Relaxed surfaces of BaPtPdTlIn (P4/nmm)

Miller indices refer to the conventional cell with roughly a = 4.8 Å, c = 10.9 Å. A slab's termination, or an adsorbate's site, needn't be the most stable one. Unless it was free, the lattice is the bulk crystal's, which may come from another functional.

A (100) slab (6 Ba, 6 In, 6 Pd, 6 Pt and 6 Tl atoms), relaxed in r2SCAN with the first 10 atoms held:
30
Lattice="4.8692 0 0 0 10.6608 0 0 0 27.973" pbc="T T F"
Pt 1.217 0 12.769
Ba 3.652 2.502 12.769
Tl 1.217 5.33 12.769
Pd 3.652 6.767 12.769
In 3.652 9.448 12.769
Pt 3.652 0 15.204
In 1.217 1.213 15.204
Pd 1.217 3.894 15.204
Tl 3.652 5.33 15.204
Ba 1.217 8.159 15.204
In 3.652 9.364 7.72
Tl 1.217 5.418 7.762
Ba 3.652 2.328 8.008
Pd 3.652 6.713 8.039
Pt 1.217 10.451 8.22
Pt 3.652 10.657 10.22
Pd 1.217 3.904 10.26
Tl 3.652 5.259 10.349
Ba 1.217 8.15 10.32
In 1.217 1.248 10.424
In 3.652 9.413 17.549
Tl 1.217 5.401 17.624
Ba 3.652 2.511 17.653
Pd 3.652 6.757 17.713
Pt 1.217 0.004 17.753
Pt 3.652 0.21 19.753
Pd 1.217 3.947 19.934
Ba 1.217 8.333 19.965
Tl 3.652 5.243 20.211
In 1.217 1.297 20.253

A (101) slab (6 Ba, 6 In, 6 Pd, 6 Pt and 6 Tl atoms), relaxed in r2SCAN with the first 12 atoms held:
30
Lattice="4.8692 0 0 0 11.7201 0 0 0 28.9514" pbc="T T F"
Ba 1.217 9.444 12.193
Ba 3.652 3.881 12.329
Tl 3.652 0.297 13.368
Pt 1.217 6.157 13.368
In 3.652 7.26 13.872
Pd 1.217 1.603 13.965
Pd 3.652 9.699 14.986
In 1.217 4.042 15.079
Pt 3.652 5.146 15.583
Tl 1.217 11.006 15.583
Ba 1.217 7.421 16.622
Ba 3.652 1.858 16.758
Ba 3.652 6.092 8.162
Tl 3.652 2.353 8.872
Pt 1.217 8.228 9.275
In 3.652 9.473 9.284
Pd 1.217 3.657 9.492
Pd 3.652 0.085 10.589
In 1.217 6.012 10.729
Tl 1.217 1.279 11.014
Pt 3.652 7.254 11.05
Pt 1.217 4.048 17.902
Tl 3.652 10.024 17.937
In 3.652 5.291 18.223
Pd 1.217 11.218 18.363
Pd 3.652 7.645 19.459
In 1.217 1.83 19.667
Pt 3.652 3.075 19.677
Tl 1.217 8.95 20.079
Ba 1.217 5.21 20.79

A (112) slab (8 Ba, 8 In, 8 Pd, 8 Pt and 8 Tl atoms), relaxed in r2SCAN with the first 20 atoms held:
40
Lattice="6.8861 0 0 0 12.6913 0 0 0 26.0526" pbc="T T F"
In 3.443 9.04 10.792
Pd 3.443 2.882 10.913
Ba 0 10.122 11.492
Tl 1.722 0.741 11.58
Tl 5.165 0.741 11.58
Pt 1.722 7.087 11.58
Pt 5.165 7.087 11.58
Ba 0 4.051 11.669
Pd 3.443 11.292 12.247
In 3.443 5.134 12.368
In 0 7.172 13.684
Pd 0 1.014 13.806
Ba 3.443 8.254 14.384
Pt 1.722 5.219 14.472
Pt 5.165 5.219 14.472
Tl 1.722 11.564 14.472
Tl 5.165 11.564 14.472
Ba 3.443 2.183 14.561
Pd 0 9.424 15.139
In 0 3.266 15.26
In 0 10.509 7.969
Tl 1.659 2.451 8.646
Tl 5.227 2.451 8.646
Pd 0 4.676 8.575
Pt 2.055 8.912 8.551
Pt 4.831 8.912 8.551
Ba 3.443 11.877 8.559
Ba 3.443 5.861 8.771
Pd 0 0.212 9.301
In 0 7.249 9.356
In 3.443 5.057 16.697
Pd 3.443 12.093 16.752
Ba 0 6.444 17.282
Tl 1.784 9.854 17.407
Tl 5.102 9.854 17.407
Ba 0 0.429 17.494
Pt 1.388 3.393 17.502
Pt 5.498 3.393 17.502
Pd 3.443 7.63 17.478
In 3.443 1.797 18.084

A (113) slab (10 Ba, 10 In, 10 Pd, 10 Pt and 10 Tl atoms), relaxed in r2SCAN with the first 18 atoms held:
50
Lattice="6.8861 0 0 3.443 14.844 0 0 0 27.6688" pbc="T T F"
Pt 1.722 5.261 11.846
Pt 5.165 5.261 11.846
In 3.443 3.192 12.239
Ba 6.886 8.255 12.351
Pd 3.443 13.714 12.846
Tl 5.165 11.485 13.082
Tl 8.608 11.485 13.082
Pd 3.443 9.255 13.319
Ba 6.886 14.714 13.814
In 6.886 4.934 13.926
Pt 1.722 2.865 14.319
Pt 5.165 2.865 14.319
In 6.886 0.796 14.711
Ba 3.443 5.859 14.823
Pd 6.886 11.318 15.318
Tl 5.165 9.089 15.555
Tl 8.608 9.089 15.555
Pd 6.886 6.859 15.792
Tl 1.824 1.54 8.134
Tl 5.058 1.539 8.134
Pd 6.883 3.591 8.387
Ba 3.443 4.802 8.845
Pd 3.441 14.47 8.774
In 6.886 9.334 8.992
Pt 2.048 7.679 9.396
Pt 4.839 7.679 9.396
In 6.886 5.879 9.727
Ba 3.443 10.632 9.746
Pd 3.44 1.199 10.456
Tl 5.28 13.714 10.595
Tl 8.489 13.714 10.594
Pd 6.886 11.38 10.778
Ba 6.887 2.245 11.32
In 3.443 7.31 11.623
Ba 3.442 12.324 16.245
In 3.444 2.277 16.391
In 6.885 13.424 16.976
Pt 1.416 0.472 17.053
Pt 5.471 0.471 17.053
Ba 6.886 3.5 17.264
Pd 3.443 4.51 17.873
Pd 3.444 9.089 17.867
Tl 1.796 6.763 18.092
Tl 5.092 6.761 18.091
Ba 6.886 9.993 18.698
Pt 5.528 12.856 19.235
Pt 8.25 12.858 19.232
In 3.446 14.587 19.32
In 3.445 11.202 19.593
Ba 3.444 0.942 19.667

A (201) slab (10 Ba, 10 In, 10 Pd, 10 Pt and 10 Tl atoms), relaxed in r2SCAN with the first 18 atoms held:
50
Lattice="4.8692 0 0 0 21.8705 0 0 0 27.6675" pbc="T T F"
In 3.652 10.762 11.73
Ba 1.217 1.084 12.017
Pd 3.652 13.376 12.327
Tl 3.652 3.842 12.647
Tl 1.217 14.777 12.647
Pd 1.217 5.242 12.967
Ba 3.652 17.534 13.277
In 1.217 7.856 13.564
Pt 3.652 9.038 13.834
Pt 1.217 19.973 13.834
In 3.652 21.156 14.104
Ba 1.217 11.477 14.391
Pd 3.652 1.899 14.701
Tl 1.217 3.299 15.02
Tl 3.652 14.235 15.02
Pd 1.217 15.635 15.34
Ba 3.652 6.057 15.65
In 1.217 18.249 15.937
Tl 3.652 4.95 7.838
Pd 1.217 6.24 8.396
In 1.217 8.894 8.603
Ba 3.652 18.735 8.758
In 3.652 0.406 9.199
Pt 3.652 9.837 9.281
Pt 1.217 21.076 9.455
Ba 1.217 12.393 9.679
Pd 3.652 2.947 10.019
Tl 1.217 4.236 10.227
Tl 3.652 15.287 10.152
Pd 1.217 16.63 10.51
Ba 3.652 7.119 10.847
Pt 1.217 9.583 11.332
In 1.217 19.189 11.297
Pt 3.652 20.485 11.38
Pt 1.217 8.527 16.287
Pt 3.652 19.428 16.335
In 3.652 9.822 16.37
Ba 1.217 0.022 16.821
Pd 3.652 12.381 17.157
Tl 3.652 2.905 17.441
Tl 1.217 13.724 17.516
Pd 1.217 4.194 17.648
Ba 3.652 16.619 17.988
Pt 3.652 7.936 18.213
Pt 1.217 19.175 18.387
In 1.217 6.735 18.469
Ba 1.217 10.277 18.91
In 3.652 20.118 19.064
Pd 3.652 0.901 19.271
Tl 1.217 2.191 19.829

A (103) slab (8 Ba, 8 In, 8 Pd, 8 Pt and 8 Tl atoms), relaxed in r2SCAN with the first 20 atoms held:
40
Lattice="4.8692 0 0 0 18.0841 0 0 0 25.8466" pbc="T T F"
Pt 1.217 7.268 10.77
Tl 3.652 16.31 10.77
Pd 3.652 13.497 11.045
In 1.217 4.586 11.226
Ba 1.217 10.709 11.356
Ba 3.652 1.86 11.62
In 3.652 7.983 11.75
Pd 1.217 17.157 11.931
Pt 3.652 5.301 12.206
Tl 1.217 14.343 12.206
Pt 1.217 3.335 13.641
Tl 3.652 12.377 13.641
Pd 3.652 9.564 13.916
In 1.217 0.653 14.096
Ba 1.217 6.776 14.226
Ba 3.652 16.011 14.491
In 3.652 4.05 14.621
Pd 1.217 13.224 14.801
Pt 3.652 1.368 15.076
Tl 1.217 10.41 15.076
Tl 3.652 2.074 7.917
In 1.217 8.43 8.29
Pd 3.652 17.349 8.269
Pt 1.217 11.075 8.368
Ba 1.217 14.565 8.533
Ba 3.652 5.759 8.814
In 3.652 11.91 8.832
Pd 1.217 2.92 9.137
Tl 1.217 0.12 9.199
Pt 3.652 9.201 9.299
Pt 1.217 17.519 16.548
Tl 3.652 8.516 16.648
Pd 3.652 5.716 16.709
Ba 1.217 2.877 17.033
In 1.217 14.81 17.015
Ba 3.652 12.155 17.313
Pt 3.652 15.645 17.478
In 3.652 0.207 17.557
Pd 1.217 9.371 17.578
Tl 1.217 6.562 17.93

A (102) slab (6 Ba, 6 In, 6 Pd, 6 Pt and 6 Tl atoms), relaxed in r2SCAN with the first 13 atoms held:
30
Lattice="4.8692 0 0 0 14.4391 0 0 0 26.5852" pbc="T T F"
Pt 3.652 7.05 11.495
Tl 3.652 14.27 11.495
Ba 3.652 3.561 11.605
Pd 3.652 11.567 12.324
Pd 1.217 0.891 12.464
Ba 1.217 8.897 13.182
Pt 1.217 5.408 13.293
Tl 1.217 12.628 13.293
In 3.652 6.304 14.111
In 1.217 2.871 14.272
Pt 3.652 3.766 15.09
Tl 3.652 10.986 15.09
Ba 3.652 0.277 15.2
Tl 3.652 3.146 7.888
Ba 3.652 6.912 8.268
Pd 3.652 0.491 8.859
Pd 1.217 4.222 8.853
Tl 1.217 1.488 9.578
Ba 1.217 12.188 9.635
Pt 1.217 8.681 9.883
In 3.652 9.634 10.469
In 1.217 6.12 10.716
Pd 3.652 8.314 15.862
Pd 1.217 12.026 15.985
Ba 1.217 5.613 16.737
Pt 1.217 2.122 16.929
Tl 1.217 9.394 16.913
In 3.652 3.141 17.751
In 1.217 13.933 17.898
Pt 3.652 0.548 18.097

A (104) slab (10 Ba, 10 In, 10 Pd, 10 Pt and 10 Tl atoms), relaxed in r2SCAN with the first 18 atoms held:
50
Lattice="4.8692 0 0 0 22.2036 0 0 0 27.5804" pbc="T T F"
Ba 3.652 0.714 11.641
In 1.217 3.469 11.603
Pd 1.217 20.113 11.589
Ba 1.217 9.523 12.523
In 3.652 6.769 12.562
Pd 3.652 12.327 12.576
Pt 3.652 4.051 12.667
Tl 3.652 15.153 12.667
Pt 1.217 1.915 13.836
Tl 1.217 13.017 13.836
Pd 1.217 15.842 13.927
In 1.217 21.401 13.941
Ba 3.652 18.646 13.979
In 3.652 2.498 14.9
Ba 1.217 5.252 14.861
Pd 3.652 8.056 14.914
Tl 3.652 10.881 15.005
Pt 3.652 21.983 15.005
Tl 3.652 1.735 7.965
Pd 3.652 21.237 8.28
Pd 1.217 2.292 9.232
In 1.217 7.73 9.182
Tl 1.217 21.672 9.248
Ba 3.652 5.05 9.354
Pt 1.217 10.331 9.618
In 3.652 11.087 10.169
Ba 1.217 13.783 10.228
Tl 3.652 19.308 10.211
Pt 3.652 8.339 10.308
Pd 3.652 16.509 10.339
Pt 1.217 6.182 11.449
Tl 1.217 17.306 11.409
Tl 1.217 8.716 16.101
Ba 3.652 14.367 16.24
Pd 1.217 11.514 16.269
In 1.217 17.031 16.349
Pt 1.217 19.814 16.289
Ba 1.217 1.096 17.122
Pd 3.652 3.857 17.201
Pt 3.652 17.968 17.218
In 3.652 20.632 17.307
Tl 3.652 6.634 17.475
Tl 1.217 4.56 18.517
Pd 1.217 7.386 18.477
Ba 3.652 10.098 18.591
Pt 1.217 15.426 18.602
In 1.217 12.726 18.685
Pt 3.652 13.622 19.147
Ba 1.217 18.776 19.352
In 3.652 16.264 19.473

A (111) slab (16 Ba, 16 In, 16 Pd, 16 Pt and 16 Tl atoms), relaxed in r2SCAN with the first 28 atoms held:
80
Lattice="6.8861 0 0 0 22.4059 0 0 0 28.9056" pbc="T T F"
Pd 3.443 1.06 12.373
Pd 0 12.263 12.373
Pt 1.722 8.028 12.815
Pt 5.165 8.028 12.815
Pt 1.722 19.231 12.815
Pt 5.165 19.231 12.815
Pd 0 3.794 13.256
Pd 3.443 14.997 13.256
Ba 3.443 5.119 13.684
Ba 0 16.322 13.684
In 0 6.345 14.08
In 3.443 17.548 14.08
Tl 1.722 1.898 14.453
Tl 5.165 1.898 14.453
Tl 1.722 13.101 14.453
Tl 5.165 13.101 14.453
In 3.443 8.653 14.826
In 0 19.856 14.826
Ba 0 9.88 15.222
Ba 3.443 21.083 15.222
Pd 0 0.002 15.65
Pd 3.443 11.205 15.65
Pt 1.722 6.97 16.091
Pt 5.165 6.97 16.091
Pt 1.722 18.173 16.091
Pt 5.165 18.173 16.091
Pd 3.443 2.736 16.532
Pd 0 13.939 16.532
Tl 1.722 3.796 8.022
Tl 5.164 3.796 8.022
In 3.443 10.198 8.425
In 0 21.501 8.44
Ba 3.443 0.554 8.716
Ba 0 11.847 8.801
Pd 0 1.752 9.082
Pd 3.443 12.718 9.311
Pt 1.38 9.012 9.595
Pt 5.506 9.012 9.595
Pt 2.045 20.231 9.591
Pt 4.841 20.231 9.591
Pd 3.443 4.851 10.058
Ba 0 6.197 10.433
Ba 3.443 17.356 10.357
Pd 0 16.111 10.482
In 3.443 7.503 10.624
In 0 18.762 10.662
Tl 1.781 14.111 11.092
Tl 5.105 14.111 11.092
Tl 1.692 2.904 11.159
Tl 5.194 2.904 11.159
In 0 9.759 11.743
In 3.443 20.959 11.736
Ba 3.443 10.896 11.932
Ba 0 22.138 11.945
Ba 0 4.103 16.974
Ba 3.443 15.267 16.961
In 3.443 5.24 17.163
In 0 16.445 17.169
Tl 1.751 12.095 17.747
Tl 5.135 12.095 17.747
Tl 1.662 0.887 17.814
Tl 5.224 0.887 17.814
In 3.443 18.642 18.243
In 0 7.496 18.281
Pd 3.443 21.294 18.424
Ba 3.443 8.802 18.473
Ba 0 20.049 18.549
Pd 0 10.148 18.848
Pt 2.063 5.986 19.311
Pt 4.823 5.986 19.311
Pt 1.398 17.174 19.315
Pt 5.488 17.174 19.315
Pd 0 2.281 19.594
Pd 3.443 13.247 19.824
Ba 3.443 3.151 20.105
Ba 0 14.445 20.19
In 0 4.8 20.481
In 3.443 15.904 20.466
Tl 1.721 11.203 20.884
Tl 5.165 11.203 20.884
